Relaxed structures: P6/mmm ZrB2(10-11) on R-3m BaTiF6(01-12)

5 cells of ZrB2(10-11) on 2 of BaTiF6(01-12), with [2-1-1-3] along [01-1-1]; the film is strained by +3.1% and −2.2% in the plane and +0.1% along its normal. The learned potential PET-MAD placed the film on the substrate, for up to three pairs of terminations. DFT then relaxed up to 6 Å on each side of the interface, with the rest of the substrate held and the rest of the film rigid, and the same atoms of each slab alone.

The interface (60 B, 12 Ba, 72 F, 12 Ti and 30 Zr atoms), relaxed in r2SCAN+rVV10:
186
Lattice="4.8692 0 0 0 14.6916 0 0 0 44.8" pbc="T T F"
F 3.099 0.005 6.526
F 3.099 7.351 6.526
F 0.161 1.454 7.622
F 0.159 5.893 7.621
F 0.161 8.8 7.622
F 0.159 13.238 7.621
Ti 3.955 0 8.086
Ti 3.955 7.346 8.086
Ba 1.547 3.671 8.436
Ba 1.547 11.016 8.436
F 2.718 1.282 8.833
F 2.719 6.064 8.834
F 2.718 8.627 8.833
F 2.719 13.41 8.834
F 3.916 3.671 9.641
F 3.916 11.017 9.641
F 4.707 0.004 9.86
F 4.707 7.35 9.86
F 0.954 2.392 10.787
F 0.951 4.954 10.786
F 0.954 9.738 10.787
F 0.951 12.3 10.786
Ba 2.198 0 11.268
Ba 2.198 7.346 11.268
Ti 4.612 3.672 11.415
Ti 4.612 11.018 11.415
F 3.407 2.387 11.985
F 3.404 4.955 11.984
F 3.407 9.733 11.985
F 3.404 12.301 11.984
F 4.543 0 12.796
F 4.543 7.346 12.796
F 0.493 3.673 13.109
F 0.493 11.019 13.109
F 1.625 1.294 13.897
F 1.625 6.052 13.897
F 1.625 8.639 13.897
F 1.625 13.398 13.897
Ti 0.419 0 14.515
Ba 2.854 3.673 14.515
Ti 0.419 7.346 14.515
Ba 2.854 11.019 14.515
F 4.082 1.294 15.133
F 4.082 6.052 15.133
F 4.082 8.639 15.133
F 4.082 13.398 15.133
F 0.346 3.673 15.921
F 0.346 11.019 15.921
F 1.165 0 16.234
F 1.165 7.346 16.234
F 2.297 2.379 17.022
F 2.297 4.967 17.022
F 2.297 9.725 17.022
F 2.297 12.312 17.022
Ba 3.526 0 17.64
Ti 1.091 3.673 17.64
Ba 3.526 7.346 17.64
Ti 1.091 11.019 17.64
F 4.754 2.379 18.259
F 4.754 4.967 18.259
F 4.754 9.725 18.259
F 4.754 12.312 18.259
F 1.017 0 19.047
F 1.017 7.346 19.047
F 1.837 3.673 19.359
F 1.837 11.019 19.359
F 2.882 1.305 20.133
F 3.067 6.188 20.174
F 2.842 8.74 20.244
F 3.032 13.421 20.195
Ti 1.75 14.656 20.747
Ba 4.246 3.568 20.752
Ti 1.736 7.344 20.755
Ba 4.188 10.997 20.91
F 0.363 1.101 21.311
F 0.685 5.903 21.333
F 0.369 8.514 21.372
F 0.679 13.266 21.39
F 1.792 2.996 22.342
F 2.436 0.116 22.509
F 2.314 7.468 22.576
F 3.324 4.954 22.686
F 1.641 11.017 22.692
F 3.72 12.308 23.256
F 4.138 2.679 23.482
Ba 4.645 7.047 23.643
F 3.606 9.747 23.628
Ba 4.768 0.106 23.764
Ti 2.531 3.645 23.924
F 1.177 4.88 24.031
Ti 2.599 11.167 24.304
F 2.16 1.841 24.742
F 1.758 12.983 24.881
F 3.668 4.806 25.009
F 0.953 10.371 24.951
F 4.272 12.353 25.611
B 4.829 0.933 26.887
B 0.938 3.918 26.919
B 1.87 6.888 26.883
B 2.892 9.817 26.887
B 3.688 12.744 26.937
Zr 2.247 1.828 26.989
Zr 3.254 4.781 27.08
Zr 0.391 10.577 27.053
Zr 1.358 13.562 27.108
Zr 4.236 7.715 27.23
B 4.736 2.626 27.408
B 0.838 5.588 27.43
B 1.795 8.525 27.425
B 3.721 14.403 27.425
B 2.735 11.44 27.521
B 2.618 0.08 28.9
B 3.594 3.011 28.891
B 4.564 5.947 28.925
B 0.681 8.9 28.946
B 1.649 11.82 28.933
Zr 0.164 0.902 29.309
Zr 1.143 3.827 29.326
Zr 2.105 6.784 29.324
Zr 3.089 9.717 29.331
Zr 4.079 12.648 29.313
B 2.567 1.724 29.605
B 3.546 4.657 29.634
B 4.516 7.604 29.649
B 0.619 10.539 29.639
B 1.595 13.481 29.622
B 1.496 2.084 31.109
B 2.468 5.021 31.113
B 3.441 7.963 31.124
B 4.412 10.905 31.115
B 0.52 13.84 31.113
Zr 3.888 2.911 31.457
Zr 4.862 5.852 31.466
Zr 0.968 8.794 31.476
Zr 1.945 11.731 31.462
Zr 2.914 14.668 31.46
B 0.467 0.796 31.825
B 1.441 3.735 31.825
B 2.415 6.673 31.825
B 3.389 9.611 31.825
B 4.363 12.549 31.825
B 4.238 1.164 33.28
B 0.343 4.102 33.28
B 1.317 7.04 33.28
B 2.29 9.979 33.28
B 3.264 12.917 33.28
Zr 1.804 1.981 33.632
Zr 2.778 4.92 33.632
Zr 3.752 7.858 33.632
Zr 4.726 10.796 33.632
Zr 0.83 13.734 33.632
B 4.206 2.808 33.987
B 0.311 5.746 33.987
B 1.285 8.684 33.987
B 2.259 11.623 33.987
B 3.232 14.561 33.987
B 2.16 0.228 35.46
B 3.134 3.166 35.46
B 4.108 6.104 35.46
B 0.212 9.043 35.46
B 1.186 11.981 35.46
Zr 4.572 1.052 35.771
Zr 0.676 3.991 35.771
Zr 1.65 6.929 35.771
Zr 2.624 9.867 35.771
Zr 3.598 12.806 35.771
B 2.113 1.876 36.162
B 3.087 4.814 36.162
B 4.061 7.753 36.162
B 0.165 10.691 36.162
B 1.139 13.629 36.162
B 0.993 2.253 37.717
B 1.967 5.191 37.717
B 2.941 8.13 37.717
B 3.914 11.068 37.717
B 0.019 14.006 37.717
Zr 2.441 0.134 37.943
Zr 3.415 3.072 37.943
Zr 4.388 6.01 37.943
Zr 0.493 8.949 37.943
Zr 1.467 11.887 37.943
B 4.787 0.977 38.183
B 0.892 3.916 38.183
B 1.866 6.854 38.183
B 2.84 9.792 38.183
B 3.814 12.731 38.183

The strained slab of P6/mmm ZrB2(10-11) alone (60 B and 30 Zr atoms), relaxed in r2SCAN+rVV10:
90
Lattice="4.8692 0 0 0 14.6916 0 0 0 25.6" pbc="T T F"
B 0.059 0.89 7.154
B 1.034 3.829 7.153
B 2.007 6.766 7.153
B 2.981 9.705 7.153
B 3.955 12.643 7.153
Zr 2.367 1.75 7.383
Zr 3.341 4.688 7.383
Zr 4.315 7.626 7.383
Zr 0.42 10.564 7.383
Zr 1.393 13.503 7.383
B 4.818 2.562 7.655
B 0.923 5.5 7.655
B 1.896 8.438 7.655
B 2.87 11.377 7.655
B 3.844 14.314 7.655
B 2.691 0.01 9.165
B 3.665 2.948 9.165
B 4.639 5.886 9.165
B 0.744 8.825 9.165
B 1.717 11.763 9.165
Zr 0.227 0.835 9.581
Zr 1.201 3.773 9.581
Zr 2.175 6.711 9.581
Zr 3.149 9.65 9.581
Zr 4.123 12.588 9.581
B 2.634 1.661 9.875
B 3.608 4.599 9.875
B 4.582 7.537 9.875
B 0.686 10.476 9.875
B 1.661 13.414 9.875
B 1.554 2.023 11.366
B 2.528 4.962 11.366
B 3.502 7.9 11.366
B 4.476 10.838 11.366
B 0.58 13.777 11.366
Zr 3.95 2.854 11.714
Zr 0.055 5.792 11.714
Zr 1.029 8.73 11.714
Zr 2.003 11.669 11.714
Zr 2.977 14.607 11.714
B 0.528 0.735 12.075
B 1.502 3.673 12.075
B 2.475 6.612 12.075
B 3.449 9.55 12.075
B 4.423 12.488 12.075
B 4.298 1.103 13.53
B 0.403 4.041 13.53
B 1.377 6.979 13.53
B 2.351 9.918 13.53
B 3.325 12.856 13.53
Zr 1.865 1.92 13.881
Zr 2.838 4.858 13.881
Zr 3.812 7.797 13.881
Zr 4.786 10.735 13.881
Zr 0.891 13.673 13.881
B 4.267 2.747 14.237
B 0.371 5.685 14.237
B 1.345 8.623 14.237
B 2.319 11.562 14.237
B 3.293 14.5 14.237
B 2.22 0.166 15.71
B 3.194 3.105 15.71
B 4.168 6.043 15.71
B 0.273 8.981 15.71
B 1.246 11.92 15.71
Zr 4.632 0.991 16.02
Zr 0.737 3.929 16.02
Zr 1.711 6.868 16.02
Zr 2.684 9.806 16.02
Zr 3.658 12.745 16.02
B 2.173 1.815 16.412
B 3.147 4.753 16.412
B 4.121 7.692 16.412
B 0.226 10.63 16.412
B 1.2 13.568 16.412
B 1.053 2.192 17.966
B 2.027 5.13 17.966
B 3.001 8.068 17.966
B 3.975 11.007 17.966
B 0.08 13.945 17.966
Zr 2.501 0.073 18.192
Zr 3.475 3.011 18.192
Zr 4.449 5.949 18.192
Zr 0.553 8.888 18.192
Zr 1.527 11.826 18.192
B 4.848 0.916 18.433
B 0.953 3.854 18.433
B 1.926 6.793 18.433
B 2.9 9.731 18.433
B 3.874 12.669 18.433
